Relaxed crystal structures

ScCu2Ga (Fm-3m), relaxed in PBEsol:
{"group": "Fm-3m", "cell": {"a": 6.096}, "sites": [["Sc", "4a", 0, 0, 0], ["Cu", "8c", 0.25, 0.25, 0.25], ["Ga", "4b", 0.5, 0.5, 0.5]]}

Sc3Co7B2 (R-3m), relaxed in r2SCAN:
{"group": "R-3m", "cell": {"a": 4.901, "c": 20.701}, "sites": [["Sc", "3a", 0, 0, 0], ["Sc", "6c", 0, 0, 0.1441], ["Co", "3b", 0, 0, 0.5], ["Co", "18h", 0.1668, 0.8332, 0.2621], ["B", "6c", 0, 0, 0.332]]}

Sc3Co7B2 (P63/mmc), relaxed in r2SCAN:
{"group": "P6_3/mmc", "cell": {"a": 4.91, "c": 13.735}, "sites": [["Sc", "2c", "1/3", "2/3", 0.25], ["Sc", "4f", "1/3", "2/3", 0.0349], ["Co", "2a", 0, 0, 0], ["Co", "12k", 0.8326, 0.6652, 0.143], ["B", "2b", 0, 0, 0.25], ["B", "2d", "1/3", "2/3", 0.75]]}

ScTiO (P4/nmm), no spin, relaxed in r2SCAN:
{"group": "P4/nmm", "origin": 2, "cell": {"a": 3.16, "c": 7.964}, "sites": [["Sc", "2c", 0.25, 0.25, 0.1495], ["Ti", "2c", 0.25, 0.25, 0.596], ["O", "2c", 0.25, 0.25, 0.8723]]}
